Relaxed point defects in Si3N4 (P63/m)

Each is one defect in a periodic cell, named by the atoms that it adds and removes. Nearby atoms may have rearranged, and its site needn't be the most stable one. Unless it was free, the lattice is the bulk crystal's, which may come from another functional.

C in place of one N atom (CN47Si36, charge +1), loosely relaxed in r2SCAN:
84
Lattice="3.8028 -6.5866 5.8114 -7.6056 0 5.8114 -3.8028 -6.5866 -5.8114" pbc="T T T"
N -2.795 -8.785 -2.162
N -6.176 -6.38 -2.186
N -2.425 -4.578 -2.199
Si -1.467 -7.701 -2.104
N -1.031 -11.16 -0.731
Si -3.636 -9.29 -0.716
N -5.213 -8.577 -0.716
N -8.989 -6.814 -0.714
N -1.547 -6.707 -0.73
Si -6.198 -5.44 -0.732
Si -1.617 -4.995 -0.726
N -4.809 -4.402 -0.747
N -1.395 -1.969 -0.748
C -0.004 -8.785 0.101
Si -0.2 -10.599 0.663
N -2.858 -8.75 0.735
Si -6.021 -8.102 0.747
Si -8.994 -7.751 0.749
Si -1.478 -7.708 0.663
N -6.176 -6.382 0.73
N -2.428 -4.572 0.738
Si -4.021 -3.905 0.723
N -3.806 -2.198 0.701
Si -2.218 -1.534 0.722
N -7.609 -8.784 0.832
N -1.019 -10.988 2.138
N -1.403 -6.804 2.138
Si -2.428 -12.023 2.168
Si -5.394 -11.668 2.179
N -3.811 -10.985 2.182
Si -3.616 -9.275 2.196
N -5.231 -8.581 2.226
N -8.976 -6.827 2.229
Si -6.218 -5.426 2.179
Si 1.381 -5.411 2.194
Si -9.182 -5.082 2.195
Si -1.592 -5.066 2.17
N -7.603 -4.398 2.182
N -4.821 -4.41 2.18
N -0.002 -4.386 2.182
Si -7.396 -2.681 2.168
Si 0.197 -2.674 2.179
N -1.382 -1.974 2.18
N -0.004 -8.785 3.508
N -6.211 -11.202 3.649
Si -0.215 -10.499 3.596
N -2.754 -8.788 3.611
Si 1.588 -8.114 3.595
Si -1.381 -7.743 3.596
N -6.21 -6.367 3.648
N 1.372 -6.402 3.609
N -2.439 -4.641 3.627
Si -4.01 -3.912 3.631
N -6.605 -2.161 3.625
N -3.806 -2.198 3.637
Si -2.219 -1.519 3.63
Si -5.188 -1.164 3.632
Si -7.815 -10.594 3.707
Si -5.938 -8.06 3.706
N -7.608 -8.785 4.244
Si -5.356 -11.679 5.097
N -3.778 -10.989 5.088
Si -3.517 -9.283 5.083
N -5.036 -8.49 5.078
N -1.409 -6.813 5.066
Si 1.326 -5.494 5.082
Si -6.227 -5.387 5.095
Si -1.612 -5.091 5.081
N -7.615 -4.367 5.088
N -4.821 -4.379 5.096
N -0.022 -4.415 5.088
Si -7.406 -2.651 5.08
N -6.214 -11.275 6.546
N -2.749 -8.788 6.548
Si -5.939 -8.049 6.471
Si -1.373 -7.743 6.535
N 1.368 -6.406 6.546
N -6.147 -6.332 6.545
N -2.441 -4.64 6.542
N -6.602 -2.16 6.542
Si -4.008 -3.914 6.56
N -5.194 -8.564 7.947
N -1.411 -6.799 7.993
N -4.816 -4.36 8.039

C in place of one N atom (CN95Si72, charge -1), relaxed in r2SCAN:
168
Lattice="0 13.1733 0 11.4084 6.5866 0 -3.8028 6.5866 -11.6229" pbc="T T T"
N -2.424 8.491 -10.895
N 1.039 10.978 -10.896
N 3.802 10.978 -10.894
Si -2.213 11.664 -10.896
Si 5.391 11.655 -10.896
Si 2.421 12.016 -10.896
N -2.339 13.417 -10.895
N 5.184 13.371 -10.896
N 1.371 15.137 -10.895
Si -0.211 15.849 -10.895
Si 7.403 15.844 -10.895
N -2.789 17.59 -10.895
N -0.001 17.565 -10.894
N 4.761 17.613 -10.896
C 7.605 17.565 -10.893
Si 1.59 18.24 -10.895
Si -1.381 18.605 -10.895
Si 6.216 18.6 -10.896
N 1.416 19.967 -10.895
N 5.184 21.759 -10.896
Si 3.594 22.437 -10.896
N -1.395 6.369 -9.434
Si -1.589 8.096 -9.447
N 0.004 8.781 -9.439
N 2.791 8.758 -9.441
Si 0.222 10.5 -9.439
N -1.326 11.237 -9.434
N 6.231 11.212 -9.441
N 2.384 12.964 -9.441
Si -2.415 14.336 -9.447
Si 5.178 14.318 -9.439
Si 2.21 14.691 -9.442
N 6.59 15.29 -9.433
N -1.016 15.368 -9.434
N 3.798 15.366 -9.44
Si 4.002 17.088 -9.447
N 2.409 17.783 -9.434
N 6.142 19.581 -9.434
Si 1.383 20.917 -9.442
Si 6.006 21.289 -9.439
N 7.604 21.96 -9.44
Si 7.813 23.673 -9.442
Si -1.381 5.428 -7.984
N -2.424 8.557 -7.993
Si 3.592 9.264 -7.987
N 1.039 10.981 -7.979
N 3.802 10.978 -7.988
Si -2.209 11.651 -8.006
Si 5.392 11.654 -7.987
Si 2.422 12.017 -7.987
N -2.397 13.383 -7.993
N 5.187 13.37 -7.979
N 1.373 15.139 -7.986
Si 7.391 15.848 -8.006
Si -0.209 15.85 -7.984
N -0.001 17.565 -7.976
N 4.819 17.58 -7.993
N 7.605 17.565 -7.951
Si 1.588 18.241 -7.984
Si 6.225 18.608 -8.006
N 1.413 19.967 -7.986
N 5.181 21.757 -7.98
N 8.62 24.174 -7.987
N -1.412 6.38 -6.533
Si 1.381 7.743 -6.534
Si -1.593 8.107 -6.542
N 0 8.782 -6.533
N 2.786 8.759 -6.534
Si 0.211 10.499 -6.536
Si 7.814 10.498 -6.534
N -1.369 11.21 -6.54
N 6.232 11.207 -6.534
N 2.388 12.968 -6.534
Si 5.183 14.328 -6.536
Si 2.211 14.693 -6.534
N -1.018 15.348 -6.533
N 6.589 15.34 -6.54
N 3.802 15.369 -6.533
Si 4.013 17.086 -6.543
N 2.428 17.792 -6.533
N 6.186 19.557 -6.54
Si 8.986 20.914 -6.542
Si 6.012 21.28 -6.537
N 7.605 21.956 -6.533
N -0.001 4.391 -5.09
Si 1.592 5.067 -5.077
Si -1.382 5.433 -5.077
N 1.409 6.793 -5.081
N 5.177 8.558 -5.081
Si 3.593 9.26 -5.083
N 1.019 10.997 -5.081
N 3.802 10.978 -5.085
N 8.623 10.998 -5.082
Si 5.394 11.655 -5.083
Si 2.419 12.018 -5.083
N 5.21 13.379 -5.081
N 1.375 15.144 -5.081
N 8.98 15.146 -5.09
Si -0.212 15.848 -5.077
Si 7.394 15.848 -5.091
N 4.823 17.583 -5.09
N 7.605 17.565 -5.076
Si 9.197 18.241 -5.091
Si 6.223 18.606 -5.091
N 9.012 19.965 -5.09
N -1.017 2.168 -3.628
N 2.434 4.623 -3.628
N 6.191 6.381 -3.635
Si 1.379 7.741 -3.626
Si 6.016 8.105 -3.631
N -0.002 8.782 -3.635
N 2.784 8.762 -3.632
N 7.606 8.781 -3.635
Si 0.207 10.498 -3.631
Si 7.817 10.498 -3.626
N 6.23 11.204 -3.632
N 2.392 12.968 -3.632
N 9.99 12.97 -3.629
Si 5.184 14.332 -3.631
Si 2.21 14.695 -3.626
Si 9.812 14.694 -3.634
N 6.589 15.346 -3.635
N 3.803 15.37 -3.635
Si 4.015 17.088 -3.635
N 10.034 17.794 -3.635
Si 8.987 20.912 -3.634
Si -0.214 2.674 -2.162
N -0.001 4.392 -2.218
Si 1.594 5.065 -2.162
Si 6.225 5.43 -2.183
N 1.406 6.796 -2.176
N 5.176 8.553 -2.18
Si 3.595 9.264 -2.181
N 1.015 11.001 -2.18
N 3.802 10.978 -2.194
N 8.622 10.993 -2.177
Si 5.391 11.656 -2.181
Si 2.421 12.015 -2.181
Si 10.027 12.022 -2.162
N 5.216 13.381 -2.18
N 1.379 15.145 -2.176
N 8.983 15.169 -2.189
Si 7.394 15.85 -2.182
N 4.84 17.569 -2.189
N 7.605 17.565 -2.178
Si 9.194 18.24 -2.183
N 8.991 19.956 -2.189
Si 4.024 3.914 -0.73
N 2.476 4.649 -0.735
N 6.187 6.377 -0.728
Si 1.388 7.749 -0.721
Si 8.982 7.731 -0.73
Si 6.014 8.103 -0.726
N 10.393 8.704 -0.735
N -0.002 8.787 -0.73
N 2.785 8.783 -0.733
N 7.602 8.78 -0.73
Si 0.207 10.5 -0.726
Si 7.806 10.502 -0.721
N 6.212 11.195 -0.733
N 2.409 12.957 -0.733
N 9.946 12.994 -0.735
Si 5.186 14.331 -0.726
Si 2.213 14.683 -0.721
Si 9.809 14.703 -0.73
N 6.594 15.344 -0.727
N 3.806 15.368 -0.73
N 10.034 17.799 -0.728

C in place of one N atom (CN95Si72, atomic moments summing to 0.5 μB), relaxed in r2SCAN:
168
Lattice="0 13.1733 0 11.4084 6.5866 0 -3.8028 6.5866 -11.6229" pbc="T T T"
N -2.416 8.492 -10.894
N 1.035 10.984 -10.896
N 3.803 10.979 -10.897
Si -2.147 11.702 -10.896
Si 5.392 11.654 -10.896
Si 2.424 12.018 -10.896
N -2.342 13.423 -10.895
N 5.191 13.374 -10.896
N 1.369 15.138 -10.896
Si 7.404 15.77 -10.895
Si -0.21 15.853 -10.895
N -2.788 17.594 -10.896
N 0 17.566 -10.893
N 4.758 17.609 -10.895
C 7.606 17.566 -10.896
Si 1.589 18.24 -10.895
Si -1.379 18.605 -10.894
Si 6.151 18.638 -10.896
N 1.419 19.966 -10.896
N 5.183 21.753 -10.896
Si 3.592 22.439 -10.896
N -1.394 6.369 -9.433
Si -1.579 8.09 -9.44
N 0.007 8.778 -9.441
N 2.79 8.761 -9.442
Si 0.23 10.493 -9.439
N -1.332 11.231 -9.436
N 6.231 11.211 -9.442
N 2.387 12.966 -9.442
Si -2.413 14.349 -9.44
Si 5.168 14.317 -9.439
Si 2.204 14.689 -9.442
N 6.589 15.3 -9.436
N -1.015 15.37 -9.433
N 3.795 15.367 -9.441
Si 3.992 17.084 -9.44
N 2.409 17.784 -9.433
N 6.152 19.579 -9.436
Si 1.389 20.913 -9.442
Si 6.011 21.301 -9.439
N 7.607 21.965 -9.441
Si 7.815 23.682 -9.442
N 7.606 17.566 -8.052
Si -1.38 5.428 -7.981
N -2.421 8.557 -7.992
Si 3.592 9.265 -7.988
N 1.031 10.988 -7.984
N 3.803 10.98 -7.99
Si -2.202 11.664 -8.003
Si 5.393 11.654 -7.988
Si 2.423 12.019 -7.988
N -2.396 13.387 -7.992
N 5.196 13.375 -7.984
N 1.373 15.141 -7.986
Si 7.398 15.837 -8.003
Si -0.207 15.852 -7.981
N 0 17.566 -7.968
N 4.816 17.58 -7.992
Si 1.587 18.243 -7.981
Si 6.212 18.61 -8.004
N 1.414 19.967 -7.986
N 5.181 21.748 -7.984
N 8.621 24.176 -7.986
N -1.408 6.38 -6.53
Si 1.383 7.744 -6.535
Si -1.59 8.104 -6.537
N 0 8.782 -6.536
N 2.786 8.762 -6.536
Si 0.21 10.499 -6.538
Si 7.814 10.501 -6.535
N -1.378 11.206 -6.545
N 6.231 11.207 -6.536
N 2.391 12.968 -6.536
Si 5.183 14.331 -6.538
Si 2.211 14.692 -6.535
N -1.017 15.353 -6.529
N 3.802 15.37 -6.536
N 6.589 15.352 -6.545
Si 4.009 17.086 -6.537
N 2.425 17.792 -6.53
N 6.196 19.553 -6.545
Si 8.988 20.92 -6.537
Si 6.015 21.281 -6.538
N 7.606 21.957 -6.536
N 0 4.393 -5.06
Si 1.592 5.071 -5.076
Si -1.383 5.432 -5.076
N 1.41 6.794 -5.082
N 5.178 8.554 -5.085
Si 3.594 9.262 -5.085
N 1.015 11.001 -5.085
N 3.803 10.979 -5.086
N 8.623 10.999 -5.082
Si 5.394 11.657 -5.085
Si 2.42 12.018 -5.085
N 5.215 13.382 -5.085
N 1.375 15.144 -5.082
N 8.981 15.141 -5.086
Si -0.209 15.848 -5.075
Si 7.398 15.848 -5.091
N 4.818 17.587 -5.086
N 7.606 17.566 -5.104
Si 9.198 18.245 -5.091
Si 6.221 18.605 -5.091
N 9.018 19.969 -5.086
N -1.016 2.178 -3.622
N 2.426 4.62 -3.622
N 6.196 6.38 -3.637
Si 1.381 7.745 -3.63
Si 6.015 8.104 -3.633
N 0 8.784 -3.633
N 2.785 8.764 -3.633
N 7.605 8.783 -3.633
Si 0.207 10.501 -3.633
Si 7.814 10.499 -3.631
N 6.231 11.205 -3.634
N 2.393 12.969 -3.634
N 9.998 12.966 -3.622
Si 5.187 14.332 -3.633
Si 2.213 14.693 -3.63
Si 9.817 14.694 -3.632
N 3.804 15.37 -3.633
N 6.59 15.352 -3.637
Si 4.013 17.086 -3.632
N 10.031 17.792 -3.637
Si 8.986 20.917 -3.632
Si -0.208 2.664 -2.164
Si 1.601 5.077 -2.164
Si 6.226 5.432 -2.184
N 1.406 6.8 -2.174
N 5.176 8.553 -2.182
Si 3.596 9.266 -2.184
N 1.015 11.003 -2.182
N 3.803 10.979 -2.193
N 8.62 10.993 -2.174
Si 5.39 11.657 -2.184
Si 2.422 12.014 -2.184
Si 10.015 12.024 -2.164
N 5.218 13.382 -2.182
N 1.382 15.145 -2.174
N 8.983 15.162 -2.186
Si 7.395 15.851 -2.183
N 4.834 17.575 -2.186
N 7.605 17.566 -2.184
Si 9.196 18.24 -2.184
N 8.999 19.961 -2.186
N 0 4.393 -2.115
Si 4.033 3.906 -0.73
N 2.472 4.645 -0.732
N 6.191 6.378 -0.728
Si 8.971 7.729 -0.729
Si 1.39 7.763 -0.727
Si 6.007 8.102 -0.727
N 10.392 8.712 -0.731
N 0 8.792 -0.728
N 2.787 8.783 -0.733
N 7.598 8.78 -0.728
Si 0.209 10.509 -0.727
Si 7.795 10.497 -0.727
N 6.212 11.197 -0.733
N 2.408 12.957 -0.732
N 9.953 12.993 -0.732
Si 5.192 14.327 -0.727
Si 2.224 14.677 -0.726
Si 9.813 14.715 -0.729
N 6.593 15.348 -0.728
N 3.81 15.365 -0.728
N 10.032 17.798 -0.728

Al in place of one Si atom (AlN48Si35, atomic moments summing to 0.7 μB), loosely relaxed in r2SCAN:
84
Lattice="3.8028 -6.5866 5.8114 -7.6056 0 5.8114 -3.8028 -6.5866 -5.8114" pbc="T T T"
N -2.795 -8.753 -2.175
N -6.215 -6.403 -2.166
N -2.411 -4.608 -2.184
N -1.074 -11.02 -0.813
Si -3.598 -9.276 -0.725
N -5.184 -8.569 -0.722
N -8.994 -6.81 -0.729
N -1.423 -6.772 -0.725
Si -6.211 -5.44 -0.726
Si -1.583 -5.042 -0.731
N -4.804 -4.421 -0.712
N -1.386 -1.969 -0.743
Al -0.225 -10.565 0.726
N -2.79 -8.762 0.731
N 0.011 -8.684 0.723
Si -6.01 -8.108 0.731
Si -8.985 -7.738 0.732
Si -1.432 -7.695 0.727
N -6.18 -6.386 0.732
N -2.414 -4.602 0.729
Si -4.003 -3.916 0.726
N -3.803 -2.196 0.686
Si -2.211 -1.508 0.718
N -7.602 -8.783 0.756
Si -2.434 -12.027 2.196
Si -5.403 -11.663 2.184
N -3.82 -10.988 2.179
Si -3.597 -9.282 2.184
N -5.185 -8.566 2.189
N -8.987 -6.809 2.199
N -1.428 -6.773 2.181
Si -6.207 -5.431 2.179
Si 1.388 -5.41 2.178
Si -9.17 -5.075 2.17
Si -1.584 -5.043 2.184
N -7.577 -4.395 2.198
N -4.804 -4.413 2.177
N 0.006 -4.377 2.182
Si -7.382 -2.687 2.18
Si 0.206 -2.662 2.178
N -1.384 -1.971 2.174
N -1.074 -11.023 2.263
N -0.008 -8.792 3.541
N -6.224 -11.212 3.639
Si -7.821 -10.536 3.637
Si -0.219 -10.542 3.626
N -2.794 -8.756 3.632
Si -5.996 -8.098 3.644
Si 1.597 -8.101 3.611
Si -9.002 -7.739 3.647
Si -1.402 -7.736 3.622
N -6.181 -6.379 3.636
N 1.379 -6.393 3.606
N -2.427 -4.615 3.635
Si -4.007 -3.912 3.628
N -6.589 -2.168 3.632
N -3.803 -2.203 3.62
Si -2.215 -1.526 3.635
Si -5.18 -1.158 3.631
N -7.602 -8.786 3.725
Si -5.373 -11.668 5.098
N -3.779 -10.984 5.073
Si -3.582 -9.278 5.086
N -5.164 -8.552 5.091
N -1.414 -6.801 5.076
Si -6.213 -5.409 5.078
Si 1.368 -5.434 5.064
Si -1.597 -5.071 5.088
N -7.596 -4.379 5.09
N -4.814 -4.395 5.077
N -0.017 -4.397 5.087
Si -7.397 -2.663 5.083
N -6.145 -11.238 6.542
N -2.782 -8.765 6.537
Si -5.962 -8.049 6.534
Si -1.384 -7.743 6.533
N 1.401 -6.38 6.532
N -6.164 -6.343 6.531
N -2.435 -4.632 6.538
Si -4.006 -3.913 6.532
N -6.593 -2.161 6.538
N -5.166 -8.554 7.979
N -1.413 -6.802 7.986
N -4.813 -4.397 7.977

Al in place of one Si atom (AlN96Si71, charge -1), relaxed in r2SCAN:
168
Lattice="0 13.1733 0 11.4084 6.5866 0 -3.8028 6.5866 -11.6229" pbc="T T T"
N -2.365 8.524 -10.897
N 1.018 10.988 -10.897
N 3.8 10.981 -10.894
Si -2.224 11.676 -10.896
Si 5.389 11.671 -10.896
Si 2.412 12.014 -10.897
N -2.358 13.414 -10.897
N 5.196 13.387 -10.896
N 1.36 15.134 -10.897
Al 7.368 15.849 -10.896
Si -0.215 15.853 -10.899
N -2.791 17.593 -10.896
N 0.002 17.566 -10.897
N 4.82 17.59 -10.896
N 7.613 17.659 -10.894
Si 1.593 18.243 -10.894
Si -1.38 18.61 -10.896
Si 6.232 18.62 -10.895
N 1.414 19.969 -10.894
N 5.183 21.743 -10.894
Si 3.597 22.438 -10.893
Si -1.589 8.102 -9.454
N -1.393 6.37 -9.434
N 0.012 8.783 -9.421
N 2.793 8.757 -9.442
Si 0.204 10.498 -9.442
N -1.369 11.219 -9.444
N 6.224 11.212 -9.441
N 2.379 12.963 -9.444
Si -2.419 14.34 -9.445
Si 5.177 14.33 -9.424
Si 2.201 14.689 -9.445
N -1.021 15.366 -9.442
N 3.782 15.365 -9.443
Si 4.017 17.078 -9.446
N 2.426 17.788 -9.442
N 6.172 19.569 -9.433
Si 1.383 20.919 -9.44
Si 6.01 21.286 -9.438
N 7.603 21.963 -9.44
Si 7.81 23.68 -9.443
N 6.532 15.333 -9.349
Si -1.378 5.429 -7.988
N -2.424 8.556 -7.987
Si 3.591 9.258 -7.988
N 1.016 10.995 -7.986
N 3.793 10.972 -7.99
Si -2.22 11.649 -7.998
Si 5.383 11.652 -7.985
Si 2.415 12.017 -7.991
N -2.399 13.381 -7.997
N 5.168 13.361 -7.971
N 1.37 15.137 -7.988
Si -0.209 15.849 -7.992
Si 7.381 15.833 -7.98
N 0.005 17.562 -7.984
N 4.81 17.594 -7.988
N 7.6 17.561 -7.973
Si 1.595 18.24 -7.99
Si 6.222 18.603 -7.993
N 1.417 19.965 -7.987
N 5.178 21.74 -7.983
N 8.62 24.175 -7.988
N -1.409 6.378 -6.535
Si 1.379 7.74 -6.535
Si -1.596 8.105 -6.541
N -0.001 8.78 -6.529
N 2.784 8.757 -6.535
Si 0.206 10.497 -6.537
Si 7.812 10.498 -6.537
N -1.376 11.205 -6.54
N 6.226 11.2 -6.535
N 2.385 12.964 -6.537
Si 5.185 14.323 -6.531
Si 2.214 14.69 -6.538
N -1.02 15.347 -6.546
N 6.589 15.336 -6.508
N 3.804 15.368 -6.538
Si 4.012 17.085 -6.539
N 2.426 17.788 -6.535
N 6.191 19.554 -6.534
Si 8.986 20.913 -6.545
Si 6.013 21.277 -6.535
N 7.604 21.955 -6.538
N -0.001 4.388 -5.092
Si 1.589 5.065 -5.083
Si -1.382 5.429 -5.083
N 1.409 6.791 -5.082
N 5.176 8.555 -5.082
Si 3.591 9.259 -5.085
N 1.015 10.996 -5.083
N 3.798 10.975 -5.087
N 8.62 10.999 -5.086
Si 5.391 11.651 -5.082
Si 2.417 12.017 -5.085
N 5.207 13.373 -5.076
N 1.376 15.142 -5.089
N 8.983 15.143 -5.082
Si -0.211 15.843 -5.094
Si 7.396 15.842 -5.073
N 4.819 17.583 -5.085
N 7.603 17.56 -5.074
Si 9.193 18.238 -5.089
Si 6.222 18.601 -5.085
N 9.01 19.961 -5.096
N -1.018 15.338 -3.66
N 2.427 4.62 -3.631
N 6.188 6.379 -3.633
Si 1.38 7.739 -3.629
Si 6.015 8.103 -3.631
N 0 8.78 -3.63
N 2.782 8.762 -3.634
N 7.605 8.782 -3.636
Si 0.206 10.497 -3.631
Si 7.814 10.499 -3.631
N 6.227 11.199 -3.632
N 2.393 12.964 -3.634
N 9.996 12.967 -3.633
Si 5.182 14.327 -3.628
Si 2.208 14.692 -3.629
Si 9.816 14.69 -3.632
N 6.588 15.342 -3.622
N 3.802 15.368 -3.638
Si 4.009 17.084 -3.632
N 10.031 17.788 -3.635
Si 8.987 20.91 -3.641
Si -0.225 2.66 -2.188
N -0.005 4.389 -2.195
Si 1.584 5.063 -2.173
Si 6.219 5.429 -2.18
N 1.405 6.794 -2.177
N 5.171 8.55 -2.183
Si 3.593 9.264 -2.184
N 1.015 11.001 -2.181
N 3.807 10.976 -2.189
N 8.612 11.007 -2.182
Si 5.398 11.653 -2.176
Si 2.424 12.016 -2.18
Si 10.024 12.016 -2.175
N 5.219 13.377 -2.176
N 1.378 15.142 -2.184
N 8.983 15.154 -2.183
Si 7.394 15.844 -2.174
N 4.82 17.582 -2.183
N 7.597 17.558 -2.175
Si 9.186 18.239 -2.185
N 8.972 19.949 -2.2
N 10.333 8.749 -0.82
Si 4.006 3.912 -0.729
N 2.434 4.633 -0.726
N 6.181 6.376 -0.727
Si 8.979 7.743 -0.746
Si 1.385 7.753 -0.727
Si 6.004 8.102 -0.726
N -0.003 8.79 -0.729
N 2.782 8.78 -0.734
N 7.584 8.779 -0.729
Si 0.204 10.507 -0.727
Si 7.82 10.491 -0.724
N 6.228 11.201 -0.724
N 2.41 12.957 -0.735
N 9.975 12.982 -0.735
Si 5.186 14.332 -0.725
Si 2.214 14.689 -0.717
Si 9.814 14.699 -0.728
N 6.596 15.344 -0.72
N 3.814 15.37 -0.747
N 10.028 17.799 -0.729

Fe in place of one Si atom (FeN48Si35, charge -2, atomic moments summing to 3.7 μB), relaxed in r2SCAN:
84
Lattice="3.8028 -6.5866 5.8114 -7.6056 0 5.8114 -3.8028 -6.5866 -5.8114" pbc="T T T"
N -2.794 -8.744 -2.178
N -6.261 -6.428 -2.151
N -2.394 -4.584 -2.178
Si -4.015 -3.941 -2.148
N -1.13 -11.032 -0.944
Si -3.578 -9.28 -0.721
N -5.174 -8.571 -0.725
N -8.99 -6.813 -0.745
N -1.454 -6.761 -0.738
Si -6.204 -5.442 -0.729
Si -1.582 -5.046 -0.733
N -4.784 -4.454 -0.665
N -1.374 -1.961 -0.735
Fe -0.304 -10.507 0.729
N -7.597 -8.779 0.706
N -2.793 -8.743 0.727
N 0.005 -8.586 0.737
Si -6.004 -8.111 0.73
Si -8.976 -7.726 0.727
Si -1.387 -7.7 0.731
N -6.19 -6.39 0.737
N -2.392 -4.581 0.738
Si -3.991 -3.92 0.747
N -3.799 -2.201 0.735
Si -2.212 -1.506 0.72
Si -2.435 -12.028 2.203
Si -5.406 -11.66 2.177
N -3.829 -10.989 2.156
Si -3.582 -9.281 2.176
N -5.174 -8.564 2.183
N -8.984 -6.808 2.198
N -1.469 -6.763 2.202
Si -6.21 -5.439 2.186
Si 1.408 -5.421 2.176
Si -9.176 -5.071 2.165
Si -1.575 -5.05 2.191
N -7.567 -4.392 2.215
N -4.797 -4.433 2.187
N 0.017 -4.379 2.185
Si -7.396 -2.68 2.179
Si 0.218 -2.662 2.181
N -1.374 -1.969 2.175
N -1.121 -11.053 2.399
N -6.215 -11.206 3.625
Si -7.816 -10.511 3.608
N -7.596 -8.784 3.618
N -2.795 -8.753 3.632
Si -6.01 -8.116 3.642
Si 1.571 -8.123 3.611
Si -1.383 -7.75 3.625
Si -8.978 -7.746 3.647
N -6.18 -6.384 3.64
N 1.336 -6.417 3.591
N -2.417 -4.599 3.64
Si -4.002 -3.915 3.624
N -6.58 -2.175 3.63
N -3.8 -2.212 3.608
Si -2.213 -1.535 3.637
Si -5.173 -1.162 3.624
N -0.012 -8.8 3.667
Si -5.371 -11.662 5.095
N -3.764 -10.981 5.051
Si -3.592 -9.269 5.081
N -5.161 -8.547 5.088
N -1.428 -6.801 5.085
Si -6.206 -5.419 5.083
Si 1.37 -5.439 5.051
Si -1.597 -5.075 5.089
N -7.589 -4.379 5.097
N -4.815 -4.39 5.06
N -0.026 -4.401 5.09
Si -7.393 -2.661 5.083
N -6.094 -11.265 6.535
N -2.776 -8.777 6.537
Si -6.027 -8.08 6.536
Si -1.38 -7.752 6.533
N 1.382 -6.383 6.532
N -6.114 -6.334 6.527
N -2.441 -4.631 6.53
Si -4.009 -3.906 6.514
N -6.585 -2.159 6.537
N -4.808 -4.393 7.941
N -5.161 -8.545 7.986
N -1.42 -6.803 7.982

Fe in place of one Si atom (FeN48Si35, atomic moments summing to 3.6 μB), loosely relaxed in r2SCAN:
84
Lattice="3.8028 -6.5866 5.8114 -7.6056 0 5.8114 -3.8028 -6.5866 -5.8114" pbc="T T T"
N -2.787 -8.76 -2.179
N -6.226 -6.404 -2.164
N -2.414 -4.605 -2.169
N -1.086 -11.021 -0.845
Si -3.595 -9.269 -0.729
N -5.177 -8.561 -0.725
N -9.016 -6.786 -0.729
N -1.419 -6.784 -0.728
Si -6.209 -5.44 -0.722
Si -1.586 -5.058 -0.717
N -4.805 -4.428 -0.692
N -1.372 -1.967 -0.728
Fe -0.225 -10.499 0.727
N -7.608 -8.778 0.719
N -2.783 -8.769 0.725
N 0.029 -8.694 0.725
Si -6.014 -8.108 0.726
Si -8.986 -7.732 0.726
Si -1.408 -7.722 0.727
N -6.195 -6.386 0.732
N -2.415 -4.607 0.736
Si -4.002 -3.914 0.742
N -3.796 -2.198 0.729
Si -2.208 -1.514 0.725
Si -2.46 -12.034 2.197
Si -5.41 -11.656 2.169
N -3.825 -10.979 2.171
Si -3.594 -9.268 2.18
N -5.177 -8.559 2.177
N -9.015 -6.787 2.183
N -1.417 -6.788 2.184
Si -6.208 -5.439 2.182
Si 1.386 -5.429 2.175
Si -9.166 -5.059 2.203
Si -1.585 -5.062 2.185
N -7.576 -4.39 2.202
N -4.811 -4.418 2.184
N 0.006 -4.389 2.182
Si -7.377 -2.675 2.183
Si 0.212 -2.672 2.179
N -1.373 -1.97 2.179
N -1.081 -11.03 2.298
N -6.231 -11.197 3.624
Si -7.822 -10.499 3.6
N -7.606 -8.78 3.629
N -2.779 -8.763 3.627
N -0.001 -8.793 3.632
Si -6.011 -8.11 3.63
Si 1.59 -8.119 3.626
Si -8.99 -7.742 3.634
Si -1.377 -7.747 3.631
N -6.192 -6.386 3.634
N 1.376 -6.402 3.612
N -2.428 -4.616 3.632
Si -4.012 -3.913 3.629
N -6.58 -2.173 3.637
N -3.803 -2.201 3.629
Si -2.213 -1.531 3.635
Si -5.18 -1.154 3.632
Si -0.21 -10.51 3.665
Si -5.366 -11.645 5.061
N -3.775 -10.977 5.065
Si -3.576 -9.263 5.081
N -5.159 -8.557 5.076
N -1.41 -6.797 5.083
Si -6.22 -5.427 5.078
Si 1.344 -5.447 5.064
Si -1.604 -5.073 5.085
N -7.599 -4.388 5.092
N -4.824 -4.406 5.072
N -0.021 -4.394 5.086
Si -7.391 -2.669 5.087
N -6.128 -11.175 6.539
N -2.774 -8.766 6.537
Si -5.962 -8.092 6.535
Si -1.374 -7.745 6.537
N -6.175 -6.374 6.53
N 1.394 -6.378 6.536
N -2.441 -4.622 6.53
Si -4.018 -3.908 6.519
N -6.585 -2.168 6.539
N -5.157 -8.557 7.993
N -1.411 -6.793 7.988
N -4.821 -4.409 7.958
